Relaxed surfaces of ZnRe6Al2 (I4/mmm)

Miller indices refer to the conventional cell with roughly a = 3.0 Å, c = 28.2 Å. A slab's termination, or an adsorbate's site, needn't be the most stable one. Unless it was free, the lattice is the bulk crystal's, which may come from another functional.

A (001) slab (2 Al, 6 Re and 1 Zn atoms), relaxed in r2SCAN with the first 3 atoms held:
9
Lattice="3.0132 0 0 0 3.0132 0 0 0 27.0014" pbc="T T F"
Al 1.507 1.507 11.942
Re 0 0 13.537
Re 1.507 1.507 15.064
Zn 0 0 7.258
Re 1.507 1.507 8.849
Re 0 0 10.339
Al 0 0 16.633
Re 1.507 1.507 18.321
Re 0 0 19.692

A (001) slab (8 Al, 24 Re and 4 Zn atoms), relaxed in r2SCAN:
36
Lattice="3.0132 0 0 0 12.0529 0 0 0 28.6009" pbc="T T F"
Zn 0 0.003 7.269
Zn 0 9.039 7.268
Re 1.507 1.518 8.866
Re 1.507 4.518 8.876
Re 1.507 7.525 8.868
Re 1.507 10.547 8.876
Re 0 0.018 10.33
Re 0 3.028 10.276
Re 0 6.01 10.273
Re 0 9.025 10.331
Al 1.507 1.522 11.946
Al 1.507 7.516 11.943
Al 1.507 10.549 11.932
Al 1.507 4.519 11.961
Re 0 0.004 13.531
Re 0 3.017 13.54
Re 0 6.023 13.532
Re 0 9.036 13.524
Re 1.507 1.503 15.07
Re 1.507 4.524 15.077
Re 1.507 7.536 15.068
Re 1.507 10.543 15.061
Al 0 9.041 16.64
Al 0 3.01 16.669
Al 0 6.043 16.657
Al 0 12.037 16.655
Re 1.507 1.489 18.27
Re 1.507 4.535 18.27
Re 1.507 7.549 18.328
Re 1.507 10.531 18.325
Re 0 3.013 19.725
Re 0 6.035 19.733
Re 0 9.041 19.725
Re 0 12.041 19.735
Zn 1.507 1.504 21.332
Zn 1.507 4.521 21.332
